Relaxed structures: P213 CoSi(111) on R-3m GaGeTe(0001)

3 cells of CoSi(111) on 7 of GaGeTe(0001), with [11-2] along [41-50]; the film is strained by +0.1% and +0.1% in the plane and +0.1% along its normal. The learned potential PET-MAD placed the film on the substrate, for up to three pairs of terminations. DFT then relaxed up to 6 Å on each side of the interface, with the rest of the substrate held and the rest of the film rigid, and the same atoms of each slab alone.

The interface (60 Co, 28 Ga, 28 Ge, 60 Si and 28 Te atoms), relaxed in r2SCAN+rVV10:
204
Lattice="-2.0269 10.5322 0 -8.1077 -7.0215 0 0 0 48" pbc="T T F"
Te -6.073 -3.508 7.019
Te -8.1 0.002 7.019
Te -4.046 0.002 7.019
Te -10.127 3.513 7.019
Te -6.073 3.513 7.019
Te -2.019 3.513 7.019
Te -4.046 7.024 7.019
Ga -8.101 -2.338 8.276
Ga -4.047 -2.338 8.276
Ga -6.074 1.173 8.276
Ga -2.021 1.173 8.276
Ga -8.101 4.684 8.276
Ga -4.047 4.684 8.276
Ga -2.021 8.194 8.276
Ge -8.107 -2.341 10.699
Ge -4.053 -2.341 10.699
Ge -6.08 1.17 10.699
Ge -2.026 1.17 10.699
Ge -8.107 4.681 10.699
Ge -4.053 4.681 10.699
Ge -2.026 8.192 10.699
Ge -8.108 -4.681 11.511
Ge -6.081 -1.17 11.511
Ge -2.027 -1.17 11.511
Ge -8.108 2.341 11.511
Ge -4.054 2.341 11.511
Ge -6.081 5.851 11.511
Ge -2.027 5.851 11.511
Ga -8.108 -4.681 13.935
Ga -6.081 -1.17 13.935
Ga -2.027 -1.17 13.935
Ga -8.108 2.341 13.935
Ga -4.054 2.341 13.935
Ga -6.081 5.851 13.935
Ga -2.027 5.851 13.935
Te -6.081 -3.511 15.195
Te -8.108 0 15.195
Te -4.054 0 15.195
Te 0 0 15.195
Te -6.081 3.511 15.195
Te -2.027 3.511 15.195
Te -4.054 7.021 15.195
Te -8.108 -4.681 18.761
Te -6.081 -1.17 18.761
Te -2.027 -1.17 18.761
Te -8.108 2.341 18.761
Te -4.054 2.341 18.761
Te -6.081 5.851 18.761
Te -2.027 5.851 18.761
Ga -6.081 -3.511 20.021
Ga -8.108 0 20.021
Ga -4.054 0 20.021
Ga 0 0 20.021
Ga -6.081 3.511 20.021
Ga -2.027 3.511 20.021
Ga -4.054 7.021 20.021
Ge -6.081 -3.511 22.445
Ge -8.108 0 22.445
Ge -4.054 0 22.445
Ge 0 0 22.445
Ge -6.081 3.511 22.445
Ge -2.027 3.511 22.445
Ge -4.054 7.021 22.445
Ge -2.024 1.168 23.132
Ge -8.114 -2.344 23.187
Ge -6.073 1.161 23.187
Ge -2.021 8.197 23.187
Ge -4.039 -2.338 23.329
Ge -8.115 4.687 23.331
Ge -4.052 4.665 23.328
Ga -2.029 1.167 25.498
Ga -8.204 -2.321 25.583
Ga -6.052 1.075 25.583
Ga -1.965 8.262 25.584
Ga -3.954 -2.308 25.862
Ga -4.07 4.577 25.86
Ga -8.189 4.746 25.865
Te -8.381 -4.562 26.941
Te -6.224 -1.235 26.905
Te -1.79 -1 26.944
Te -4.025 2.045 26.94
Te -7.985 2.244 26.903
Te -2.01 6.003 26.905
Te -6.078 5.847 27.252
Co -7.093 -1.185 29.256
Co -1.169 -0.111 29.279
Co -3.567 1.064 29.277
Co -7.598 1.468 29.256
Co -1.354 2.551 29.279
Co -5.188 4.657 29.347
Co -7.564 5.667 29.348
Co -1.536 6.729 29.256
Co -5.502 7.221 29.347
Si -5.575 0.274 29.849
Si -7.586 -5.715 29.886
Si -5.489 -2.572 29.896
Si -3.186 -1.111 29.883
Si -9.619 2.055 29.852
Si -3.427 3.309 29.883
Si -7.198 3.553 29.896
Si -1.034 4.685 29.851
Si -3.539 6.03 29.895
Co -7.402 -3.532 30.651
Co -5.41 2.377 30.652
Co -3.418 8.167 30.651
Si -8.112 -0.004 30.886
Si -2.03 1.167 30.907
Si -6.084 5.848 30.995
Co -3.816 -2.418 31.723
Co -6.277 -1.337 31.699
Co -4.118 0.269 31.689
Co -7.876 2.252 31.699
Co -1.766 3.423 31.691
Co -4.244 4.503 31.725
Co -8.168 4.926 31.724
Co -2.076 6.094 31.7
Co -2.238 10.341 31.691
Si -8.273 -2.186 32.449
Si -6.141 0.951 32.448
Si -1.816 8.248 32.448
Si -8.162 -4.916 32.456
Si -5.873 -3.441 32.467
Si -2.208 -1.014 32.455
Si -3.835 2.409 32.456
Si -6.256 3.656 32.467
Si -4.102 6.797 32.466
Co -8.112 -0.003 33.181
Co -2.032 1.167 33.183
Co -6.085 5.849 33.223
Si -4.74 -1.163 33.407
Si -8.794 3.498 33.407
Si -2.696 4.678 33.407
Co -6.537 -4.786 34.229
Co -2.908 -2.487 34.228
Co -6.789 -2.094 34.22
Co -4.506 1.065 34.219
Co -6.964 2.188 34.22
Co -0.883 3.36 34.218
Co -4.759 3.753 34.228
Co -2.477 6.918 34.22
Co -2.735 9.608 34.218
Si -4.91 -3.363 34.993
Si -8.83 -1.399 34.994
Si -2.749 -0.229 34.994
Si -6.545 0.074 34.994
Si -0.464 1.244 34.994
Si -8.963 1.318 34.993
Si -2.883 2.488 34.993
Si -6.803 4.452 34.994
Si -4.518 5.925 34.994
Co -4.734 -1.173 35.701
Co -8.788 3.508 35.701
Co -2.707 4.678 35.701
Si -7.438 -3.513 35.934
Si -5.411 2.338 35.934
Si -3.384 8.189 35.934
Co -5.606 -4.839 36.737
Co -7.205 -1.266 36.737
Co -1.124 -0.096 36.737
Co -3.579 1.012 36.737
Co -7.474 1.415 36.737
Co -1.393 2.585 36.737
Co -5.178 4.585 36.737
Co -1.552 6.864 36.737
Co -5.447 7.266 36.737
Si -7.613 -5.702 37.509
Si -5.452 -2.57 37.508
Si -3.164 -1.095 37.51
Si -5.587 0.149 37.509
Si -9.506 2.111 37.508
Si -3.425 3.282 37.508
Si -7.218 3.586 37.51
Si -1.137 4.756 37.51
Si -3.56 6 37.509
Co -7.435 -3.513 38.206
Co -5.408 2.338 38.206
Co -3.381 8.189 38.206
Si -8.113 -0.002 38.428
Si -2.032 1.168 38.428
Si -6.086 5.849 38.428
Co -3.802 -2.375 39.275
Co -6.241 -1.375 39.273
Co -4.157 0.237 39.275
Co -7.856 2.306 39.275
Co -1.776 3.477 39.275
Co -4.214 4.476 39.273
Co -8.211 4.918 39.275
Co -2.13 6.088 39.275
Co -2.187 10.328 39.273
Si -8.194 -4.917 40.076
Si -5.835 -3.465 40.071
Si -8.275 -2.152 40.073
Si -2.194 -0.982 40.073
Si -6.167 0.934 40.076
Si -3.809 2.386 40.071
Si -6.248 3.699 40.073
Si -4.14 6.786 40.076
Si -1.782 8.238 40.071
Co -8.11 -0.003 40.552
Co -2.029 1.167 40.552
Co -6.083 5.848 40.552
Si -4.742 -1.166 41.026
Si -8.796 3.515 41.026
Si -2.715 4.685 41.026

The strained slab of P213 CoSi(111) alone (60 Co and 60 Si atoms), relaxed in r2SCAN+rVV10:
120
Lattice="-2.0269 10.5322 0 -8.1077 -7.0215 0 0 0 25.6" pbc="T T F"
Co -7.24 -1.176 6.952
Co -1.159 -0.006 6.952
Co -3.486 0.992 6.953
Co -7.538 1.339 6.952
Co -1.458 2.509 6.952
Co -5.213 4.675 6.952
Co -7.54 5.673 6.953
Co -1.459 6.843 6.953
Co -5.511 7.19 6.952
Si -7.57 -5.662 7.369
Si -5.516 -2.556 7.369
Si -3.151 -1.16 7.369
Si -5.543 0.189 7.369
Si -9.57 2.125 7.369
Si -3.489 3.295 7.369
Si -7.205 3.521 7.369
Si -1.124 4.691 7.369
Si -3.516 6.041 7.369
Co -7.439 -3.516 8.217
Co -5.412 2.335 8.217
Co -3.386 8.186 8.217
Si -8.114 -0.004 8.579
Si -2.033 1.166 8.579
Si -6.087 5.847 8.579
Co -3.805 -2.397 9.295
Co -6.259 -1.371 9.296
Co -4.144 0.243 9.295
Co -7.859 2.284 9.295
Co -1.778 3.454 9.295
Co -4.232 4.48 9.296
Co -8.198 4.924 9.295
Co -2.117 6.095 9.295
Co -2.205 10.332 9.296
Si -8.17 -4.904 10.038
Si -5.872 -3.454 10.038
Si -8.276 -2.188 10.038
Si -2.195 -1.018 10.038
Si -6.143 0.947 10.038
Si -3.845 2.397 10.038
Si -6.249 3.663 10.038
Si -4.116 6.798 10.038
Si -1.818 8.248 10.038
Co -8.114 -0.005 10.806
Co -2.034 1.166 10.806
Co -6.088 5.847 10.806
Si -4.736 -1.175 10.999
Si -8.79 3.506 10.999
Si -2.709 4.676 10.999
Co -6.535 -4.785 11.816
Co -2.909 -2.493 11.816
Co -6.791 -2.099 11.815
Co -4.508 1.066 11.816
Co -6.963 2.188 11.816
Co -0.882 3.358 11.816
Co -4.765 3.753 11.815
Co -2.481 6.917 11.816
Co -2.738 9.604 11.815
Si -4.911 -3.365 12.588
Si -8.831 -1.401 12.589
Si -2.75 -0.23 12.589
Si -6.547 0.072 12.589
Si -0.466 1.242 12.589
Si -8.965 1.316 12.588
Si -2.884 2.486 12.588
Si -6.804 4.451 12.589
Si -4.52 5.923 12.589
Co -4.736 -1.175 13.296
Co -8.79 3.506 13.296
Co -2.709 4.677 13.296
Si -7.439 -3.515 13.529
Si -5.412 2.336 13.529
Si -3.385 8.187 13.529
Co -5.607 -4.841 14.332
Co -7.207 -1.268 14.332
Co -1.126 -0.098 14.332
Co -3.58 1.011 14.332
Co -7.476 1.413 14.332
Co -1.395 2.583 14.332
Co -5.18 4.583 14.332
Co -1.554 6.862 14.332
Co -5.449 7.264 14.332
Si -7.615 -5.704 15.104
Si -5.453 -2.571 15.103
Si -3.165 -1.097 15.105
Si -5.588 0.147 15.104
Si -9.507 2.11 15.103
Si -3.426 3.28 15.103
Si -7.219 3.584 15.105
Si -1.139 4.755 15.105
Si -3.561 5.999 15.104
Co -7.437 -3.515 15.801
Co -5.41 2.336 15.801
Co -3.383 8.188 15.801
Si -8.114 -0.004 16.023
Si -2.033 1.166 16.023
Si -6.087 5.847 16.023
Co -3.804 -2.376 16.87
Co -6.243 -1.377 16.868
Co -4.159 0.235 16.87
Co -7.858 2.305 16.87
Co -1.777 3.475 16.87
Co -4.216 4.475 16.868
Co -8.213 4.916 16.87
Co -2.132 6.086 16.87
Co -2.189 10.326 16.868
Si -8.196 -4.918 17.671
Si -5.837 -3.467 17.666
Si -8.276 -2.154 17.668
Si -2.196 -0.983 17.668
Si -6.169 0.933 17.671
Si -3.81 2.385 17.666
Si -6.25 3.698 17.668
Si -4.142 6.784 17.671
Si -1.783 8.236 17.666
Co -8.112 -0.005 18.147
Co -2.031 1.166 18.147
Co -6.085 5.847 18.147
Si -4.743 -1.168 18.621
Si -8.797 3.513 18.621
Si -2.716 4.683 18.621

The interface (60 Co, 28 Ga, 28 Ge, 60 Si and 28 Te atoms), relaxed in r2SCAN+rVV10:
204
Lattice="-2.0269 10.5322 0 -8.1077 -7.0215 0 0 0 48" pbc="T T F"
Te -6.073 -3.508 7.118
Te -8.1 0.002 7.118
Te -4.046 0.002 7.118
Te -10.127 3.513 7.118
Te -6.073 3.513 7.118
Te -2.019 3.513 7.118
Te -4.046 7.024 7.118
Ga -8.101 -2.338 8.374
Ga -4.047 -2.338 8.374
Ga -6.074 1.173 8.374
Ga -2.021 1.173 8.374
Ga -8.101 4.684 8.374
Ga -4.047 4.684 8.374
Ga -2.021 8.194 8.374
Ge -8.107 -2.341 10.798
Ge -4.053 -2.341 10.798
Ge -6.08 1.17 10.798
Ge -2.026 1.17 10.798
Ge -8.107 4.681 10.798
Ge -4.053 4.681 10.798
Ge -2.026 8.192 10.798
Ge -8.108 -4.681 11.61
Ge -6.081 -1.17 11.61
Ge -2.027 -1.17 11.61
Ge -8.108 2.341 11.61
Ge -4.054 2.341 11.61
Ge -6.081 5.851 11.61
Ge -2.027 5.851 11.61
Ga -8.108 -4.681 14.034
Ga -6.081 -1.17 14.034
Ga -2.027 -1.17 14.034
Ga -8.108 2.341 14.034
Ga -4.054 2.341 14.034
Ga -6.081 5.851 14.034
Ga -2.027 5.851 14.034
Te -6.081 -3.511 15.294
Te -8.108 0 15.294
Te -4.054 0 15.294
Te 0 0 15.294
Te -6.081 3.511 15.294
Te -2.027 3.511 15.294
Te -4.054 7.021 15.294
Te -8.108 -4.681 18.86
Te -6.081 -1.17 18.86
Te -2.027 -1.17 18.86
Te -8.108 2.341 18.86
Te -4.054 2.341 18.86
Te -6.081 5.851 18.86
Te -2.027 5.851 18.86
Ga -6.081 -3.511 20.12
Ga -8.108 0 20.12
Ga -4.054 0 20.12
Ga 0 0 20.12
Ga -6.081 3.511 20.12
Ga -2.027 3.511 20.12
Ga -4.054 7.021 20.12
Ge -6.081 -3.511 22.544
Ge -8.108 0 22.544
Ge -4.054 0 22.544
Ge 0 0 22.544
Ge -6.081 3.511 22.544
Ge -2.027 3.511 22.544
Ge -4.054 7.021 22.544
Ge -8.106 -2.335 23.303
Ge -4.044 -2.346 23.303
Ge -8.111 4.673 23.304
Ge -2.024 8.189 23.303
Ge -6.085 1.167 23.385
Ge -2.02 1.163 23.387
Ge -4.049 4.684 23.386
Ga -3.834 -2.499 25.713
Ga -8.086 -2.075 25.712
Ga -8.357 4.567 25.714
Ga -2.024 8.188 25.714
Ga -2.253 1.109 25.931
Ga -6.021 1.396 25.933
Ga -3.899 4.521 25.932
Te -8.119 -4.45 26.968
Te -5.877 -1.286 26.967
Te -6.285 5.726 26.97
Te -1.971 -1.468 27.227
Te -8.396 2.441 27.236
Te -1.802 6.041 27.233
Te -4.054 2.339 27.692
Si -6.836 0.151 28.965
Si -0.767 1.022 28.964
Si -4.555 5.846 28.963
Co -7.603 -4.001 29.547
Co -5.743 -1.948 29.546
Co -9.05 -0.01 29.509
Co -9.657 2.699 29.512
Co -6.921 5.948 29.546
Co -3.586 7.844 29.51
Co -2.93 1.263 29.683
Co -5.549 1.904 29.683
Co -3.682 3.85 29.682
Si -3.698 -2.719 30.237
Si -7.958 -1.847 30.24
Si -8.61 4.563 30.237
Si -4.57 -0.163 30.298
Si -1.628 3.145 30.3
Si -5.964 4.038 30.297
Si -1.904 -0.644 30.365
Si -7.712 1.97 30.365
Si -2.545 5.693 30.366
Si -6.081 -3.512 31.219
Co -6.748 -0.011 31.179
Co -0.672 1.181 31.178
Co -4.743 5.847 31.179
Si -2.027 8.191 31.206
Si -4.055 2.34 31.356
Co -8.332 -3.404 32.086
Co -4.863 -1.615 32.083
Co -9.092 -0.84 32.072
Co -3.01 0.342 32.136
Co -6.307 2.435 32.137
Co -8.914 3.078 32.07
Co -2.847 4.242 32.136
Co -7.075 5.018 32.084
Co -4.29 8.294 32.072
Si -7.285 -5.336 32.872
Si -7.06 -1.558 32.871
Si -0.968 -0.377 32.88
Si -5.262 0.5 32.896
Si -7.95 1.025 32.88
Si -1.858 2.213 32.894
Si -5.044 4.306 32.896
Si -3.245 6.37 32.88
Si -5.927 6.891 32.871
Co -6.082 -3.512 33.544
Co -2.028 8.191 33.532
Co -4.055 2.34 33.602
Si -3.381 -1.184 33.806
Si -7.443 3.518 33.806
Si -1.34 4.685 33.806
Co -8.405 -4.339 34.639
Co -5.634 -1.086 34.639
Co -8.259 -0.429 34.639
Co -2.178 0.741 34.639
Co -6.379 1.512 34.639
Co -9.688 3.595 34.639
Co -3.607 4.765 34.639
Co -6.232 5.422 34.639
Co -4.351 7.363 34.639
Si -6.381 -5.052 35.405
Si -4.597 -3.001 35.405
Si -7.267 -2.481 35.404
Si -4.354 0.799 35.405
Si -8.651 1.68 35.405
Si -2.57 2.85 35.405
Si -5.24 3.37 35.404
Si -2.327 6.65 35.405
Si -3.213 9.222 35.404
Co -3.379 -1.172 36.09
Co -7.433 3.509 36.09
Co -1.352 4.679 36.09
Si -6.757 0 36.347
Si -0.676 1.17 36.347
Si -4.73 5.851 36.347
Co -7.574 -3.943 37.138
Co -5.709 -2.003 37.137
Co -9.014 0.092 37.138
Co -2.933 1.262 37.138
Co -5.548 1.909 37.138
Co -9.763 2.678 37.137
Co -3.682 3.849 37.137
Co -6.987 5.943 37.138
Co -3.521 7.76 37.138
Si -3.68 -2.705 37.936
Si -7.984 -1.835 37.937
Si -1.903 -0.665 37.937
Si -4.557 -0.145 37.935
Si -7.734 1.976 37.936
Si -1.653 3.147 37.936
Si -5.957 4.016 37.937
Si -8.611 4.536 37.935
Si -2.53 5.706 37.935
Co -6.756 -0.002 38.604
Co -0.676 1.168 38.604
Co -4.729 5.849 38.604
Si -6.083 -3.511 38.839
Si -4.056 2.34 38.839
Si -2.029 8.191 38.839
Co -8.369 -3.45 39.647
Co -4.885 -1.563 39.647
Co -9.05 -0.841 39.646
Co -2.969 0.329 39.646
Co -6.342 2.402 39.647
Co -8.938 3.117 39.647
Co -2.858 4.288 39.647
Co -7.023 5.01 39.646
Co -4.315 8.253 39.647
Si -7.232 -5.329 40.459
Si -7.082 -1.609 40.453
Si -1.001 -0.439 40.453
Si -5.205 0.522 40.459
Si -7.99 1.082 40.455
Si -1.909 2.252 40.455
Si -5.055 4.242 40.453
Si -3.179 6.373 40.459
Si -5.963 6.933 40.455
Co -6.082 -3.511 40.967
Co -4.055 2.34 40.967
Co -2.028 8.191 40.967

The strained slab of P213 CoSi(111) alone (60 Co and 60 Si atoms), relaxed in r2SCAN+rVV10:
120
Lattice="-2.0269 10.5322 0 -8.1077 -7.0215 0 0 0 25.6" pbc="T T F"
Si -6.758 -0.008 6.696
Si -0.677 1.163 6.696
Si -4.731 5.844 6.696
Co -7.535 -3.966 7.572
Co -5.748 -2.033 7.567
Co -9.02 0.137 7.57
Co -2.939 1.307 7.57
Co -5.508 1.885 7.572
Co -9.802 2.648 7.567
Co -3.721 3.818 7.567
Co -6.993 5.988 7.57
Co -3.481 7.736 7.572
Si -3.647 -2.71 8.071
Si -7.998 -1.807 8.071
Si -1.918 -0.636 8.071
Si -4.579 -0.175 8.07
Si -7.7 1.971 8.071
Si -1.62 3.141 8.071
Si -5.971 4.045 8.071
Si -8.633 4.506 8.07
Si -2.552 5.677 8.07
Co -6.761 -0.003 8.993
Co -0.681 1.167 8.993
Co -4.734 5.848 8.993
Si -6.084 -3.513 9.224
Si -4.058 2.338 9.224
Si -2.031 8.189 9.224
Co -8.365 -3.435 9.972
Co -4.876 -1.578 9.966
Co -9.066 -0.848 9.968
Co -2.985 0.322 9.968
Co -6.339 2.416 9.972
Co -8.93 3.103 9.966
Co -2.849 4.274 9.966
Co -7.039 5.003 9.968
Co -4.312 8.267 9.972
Si -7.294 -5.339 10.742
Si -7.06 -1.554 10.742
Si -0.979 -0.383 10.742
Si -5.267 0.512 10.742
Si -7.954 1.031 10.742
Si -1.873 2.201 10.742
Si -5.033 4.298 10.742
Si -3.24 6.364 10.742
Si -5.927 6.882 10.742
Co -6.086 -3.514 11.464
Co -4.059 2.337 11.464
Co -2.032 8.188 11.464
Si -3.383 -1.172 11.674
Si -7.437 3.509 11.674
Si -1.356 4.679 11.674
Co -8.409 -4.341 12.509
Co -5.638 -1.088 12.509
Co -8.262 -0.431 12.509
Co -2.181 0.74 12.509
Co -6.382 1.511 12.509
Co -9.691 3.593 12.509
Co -3.611 4.763 12.509
Co -6.235 5.421 12.509
Co -4.355 7.362 12.509
Si -6.384 -5.054 13.275
Si -4.601 -3.003 13.275
Si -7.27 -2.482 13.274
Si -4.357 0.798 13.275
Si -8.654 1.678 13.275
Si -2.574 2.848 13.275
Si -5.243 3.369 13.274
Si -2.33 6.649 13.275
Si -3.216 9.22 13.274
Co -3.382 -1.174 13.96
Co -7.436 3.507 13.96
Co -1.355 4.678 13.96
Si -6.761 -0.001 14.217
Si -0.68 1.169 14.217
Si -4.734 5.85 14.217
Co -7.578 -3.944 15.007
Co -5.712 -2.004 15.007
Co -9.018 0.09 15.007
Co -2.937 1.261 15.007
Co -5.551 1.907 15.007
Co -9.766 2.677 15.007
Co -3.686 3.847 15.007
Co -6.991 5.942 15.007
Co -3.524 7.758 15.007
Si -3.684 -2.706 15.806
Si -7.987 -1.837 15.806
Si -1.906 -0.667 15.806
Si -4.561 -0.147 15.805
Si -7.737 1.975 15.806
Si -1.657 3.145 15.806
Si -5.96 4.015 15.806
Si -8.614 4.535 15.805
Si -2.534 5.705 15.805
Co -6.76 -0.004 16.474
Co -0.679 1.167 16.474
Co -4.733 5.848 16.474
Si -6.086 -3.513 16.708
Si -4.059 2.339 16.708
Si -2.032 8.19 16.708
Co -8.373 -3.451 17.517
Co -4.888 -1.565 17.517
Co -9.053 -0.842 17.516
Co -2.973 0.328 17.516
Co -6.346 2.4 17.517
Co -8.942 3.116 17.517
Co -2.861 4.286 17.517
Co -7.027 5.009 17.516
Co -4.319 8.251 17.517
Si -7.236 -5.331 18.328
Si -7.086 -1.61 18.322
Si -1.005 -0.44 18.322
Si -5.209 0.52 18.328
Si -7.993 1.081 18.325
Si -1.913 2.251 18.325
Si -5.059 4.241 18.322
Si -3.182 6.372 18.328
Si -5.966 6.932 18.325
Co -6.086 -3.513 18.837
Co -4.059 2.338 18.837
Co -2.032 8.19 18.837
